Relaxed surfaces of Pd2Te3 (R-3m)

Miller indices refer to the conventional cell with roughly a = 4.1 Å, c = 50.6 Å. A slab's termination, or an adsorbate's site, needn't be the most stable one. Unless it was free, the lattice is the bulk crystal's, which may come from another functional.

A (0001) slab (4 Pd and 6 Te atoms), relaxed in r2SCAN with the first 5 atoms held:
10
Lattice="4.0359 0 0 -2.018 3.4952 0 0 0 28.5065" pbc="T T F"
Te 0 0 5.868
Pd 0 2.33 7.054
Pd 2.018 1.165 8.432
Te 0 0 9.685
Te 0 2.33 12.178
Pd 2.018 1.165 13.579
Te 0 0 14.946
Te 0 2.33 17.496
Pd 2.018 1.165 18.852
Te 0 0 20.236

A (0001) slab with O added as an adsorbate (1 O, 12 Pd and 18 Te atoms), relaxed in r2SCAN with the first 15 atoms held:
31
Lattice="0 6.9905 0 -6.0539 3.4952 0 0 0 28.5065" pbc="T T F"
Te 0 0 5.868
Te -2.018 3.495 5.868
Te -4.036 6.99 5.868
Pd -4.036 2.33 7.054
Pd 0 2.33 7.054
Pd -2.018 5.825 7.054
Pd -2.018 1.165 8.432
Pd -4.036 4.66 8.432
Pd 0 4.66 8.432
Te 0 0 9.685
Te -2.018 3.495 9.685
Te -4.036 6.99 9.685
Te -4.036 2.33 12.178
Te 0 2.33 12.178
Te -2.018 5.825 12.178
Pd -2.032 1.173 13.562
Pd -4.052 4.656 13.572
Pd -0.004 4.676 13.572
Te -0.021 0.012 14.911
Te -2.076 3.487 14.971
Te -4.057 7.045 14.971
Te -3.839 2.216 17.277
Te -1.943 5.674 17.681
Te -5.885 5.836 17.681
Pd -1.954 1.128 18.851
Pd -3.983 4.484 18.938
Pd -5.874 8.198 18.938
Te -6.04 3.487 20.279
Te -2.266 3.229 20.475
Te -3.93 7.338 20.475
O -3.526 2.036 21.531

A (0001) slab with O added as an adsorbate (1 O, 12 Pd and 18 Te atoms), relaxed in r2SCAN with the first 15 atoms held:
31
Lattice="0 6.9905 0 -6.0539 3.4952 0 0 0 28.5065" pbc="T T F"
Te 0 0 5.868
Te -2.018 3.495 5.868
Te -4.036 6.99 5.868
Pd -4.036 2.33 7.054
Pd 0 2.33 7.054
Pd -2.018 5.825 7.054
Pd -2.018 1.165 8.432
Pd -4.036 4.66 8.432
Pd 0 4.66 8.432
Te 0 0 9.685
Te -2.018 3.495 9.685
Te -4.036 6.99 9.685
Te -4.036 2.33 12.178
Te 0 2.33 12.178
Te -2.018 5.825 12.178
Pd -2.019 1.165 13.568
Pd -4.026 4.653 13.567
Pd -6.043 8.151 13.567
Te -2.002 3.479 14.918
Te -4.014 6.985 14.918
Te -6.006 3.468 14.984
Te -4.267 2.464 17.358
Te -0.136 2.358 17.602
Te -2.11 5.929 17.602
Pd -2.22 1.282 18.822
Pd -4.141 4.691 18.882
Pd -0.079 4.736 18.882
Te -2.14 3.517 20.239
Te -4.116 7.085 20.239
Te -5.724 3.305 20.55
O -4.314 2.491 21.509

A (0001) slab (12 Pd and 18 Te atoms), relaxed in r2SCAN with the first 15 atoms held:
30
Lattice="0 6.9905 0 -6.0539 3.4952 0 0 0 28.5065" pbc="T T F"
Te 0 0 5.868
Te -2.018 3.495 5.868
Te -4.036 6.99 5.868
Pd -4.036 2.33 7.054
Pd 0 2.33 7.054
Pd -2.018 5.825 7.054
Pd -2.018 1.165 8.432
Pd -4.036 4.66 8.432
Pd 0 4.66 8.432
Te 0 0 9.685
Te -2.018 3.495 9.685
Te -4.036 6.99 9.685
Te -4.036 2.33 12.178
Te 0 2.33 12.178
Te -2.018 5.825 12.178
Pd -2.02 1.166 13.579
Pd -4.037 4.661 13.579
Pd -0.001 4.661 13.579
Te -0.002 0.001 14.946
Te -2.02 3.497 14.946
Te -4.038 6.991 14.946
Te -0.035 2.35 17.506
Te -4.071 2.35 17.506
Te -2.053 5.846 17.506
Pd -2.053 1.185 18.863
Pd -4.071 4.681 18.862
Pd -0.035 4.68 18.862
Te -0.033 0.019 20.252
Te -2.052 3.516 20.251
Te -4.071 7.009 20.251

A (0001) slab with O2H added as an adsorbate (1 H, 2 O, 12 Pd and 18 Te atoms), relaxed in r2SCAN with the first 15 atoms held:
33
Lattice="0 6.9905 0 -6.0539 3.4952 0 0 0 28.5065" pbc="T T F"
Te 0 0 5.868
Te -2.018 3.495 5.868
Te -4.036 6.99 5.868
Pd -4.036 2.33 7.054
Pd 0 2.33 7.054
Pd -2.018 5.825 7.054
Pd -2.018 1.165 8.432
Pd -4.036 4.66 8.432
Pd 0 4.66 8.432
Te 0 0 9.685
Te -2.018 3.495 9.685
Te -4.036 6.99 9.685
Te -4.036 2.33 12.178
Te 0 2.33 12.178
Te -2.018 5.825 12.178
Pd -2.017 1.178 13.575
Pd -4.038 4.673 13.573
Pd -0.001 4.666 13.572
Te -2.013 3.52 14.924
Te -4.044 7.011 14.92
Te 0 0.053 14.989
Te -0.01 2.161 17.383
Te -1.991 5.774 17.563
Te -4.06 9.27 17.579
Pd -0.01 4.556 18.827
Pd -4.057 4.644 18.88
Pd -2 8.138 18.9
Te -2.015 3.512 20.241
Te -4.054 6.992 20.234
Te -6.049 3.631 20.379
O -0.225 1.613 21.831
H -4.661 5.537 22.703
O -5.342 4.874 22.901

A (0001) slab with O2H added as an adsorbate (1 H, 2 O, 12 Pd and 18 Te atoms), relaxed in r2SCAN with the first 15 atoms held:
33
Lattice="0 6.9905 0 -6.0539 3.4952 0 0 0 28.5065" pbc="T T F"
Te 0 0 5.787
Te -2.018 3.495 5.787
Te -4.036 6.99 5.787
Pd -2.018 1.165 7.171
Pd -4.036 4.66 7.171
Pd 0 4.66 7.171
Te -4.036 2.33 8.527
Te 0 2.33 8.527
Te -2.018 5.825 8.527
Te 0 0 11.088
Te -2.018 3.495 11.088
Te -4.036 6.99 11.088
Pd -2.018 1.165 12.445
Pd -4.036 4.66 12.445
Pd 0 4.66 12.445
Te -0.001 2.338 13.837
Te -2.024 5.822 13.835
Te -4.029 9.316 13.839
Te -0.007 0.007 16.36
Te -2.02 3.502 16.545
Te -4.039 7.005 16.542
Pd -1.966 1.144 17.717
Pd -4.093 4.641 17.696
Pd -0.004 4.73 17.715
Pd -3.927 2.285 19.147
Pd -2.144 5.761 19.148
Pd -6.05 5.964 19.154
Te -0.022 6.992 19.894
Te -2.021 3.499 20.459
Te -4.039 7.012 20.452
O -0.186 6.912 21.944
O -5.093 4.053 22.538
H -5.455 4.924 22.758

A (0001) slab (4 Pd and 6 Te atoms), relaxed in r2SCAN+rVV10 with the first 3 atoms held:
10
Lattice="4.0359 0 0 -2.018 3.4952 0 0 0 28.5054" pbc="T T F"
Te 0 0 12.339
Pd 0 2.33 13.697
Te 2.018 1.165 15.082
Te 0 0 7.147
Pd 0 2.33 8.524
Te 2.018 1.165 9.875
Te 0 0 17.506
Pd 0 2.33 18.753
Pd 2.018 1.165 20.11
Te 0 0 21.29

A (0001) slab (4 Pd and 6 Te atoms), relaxed in r2SCAN+rVV10:
10
Lattice="4.0359 0 0 -2.018 3.4952 0 0 0 28.5427" pbc="T T F"
Te 0 0 7.136
Pd 0 2.33 8.5
Te 2.018 1.165 9.862
Te 0 0 12.383
Pd 0 2.33 13.594
Pd 2.018 1.165 14.948
Te 0 0 16.16
Te 0 2.33 18.681
Pd 2.018 1.165 20.043
Te 0 0 21.406
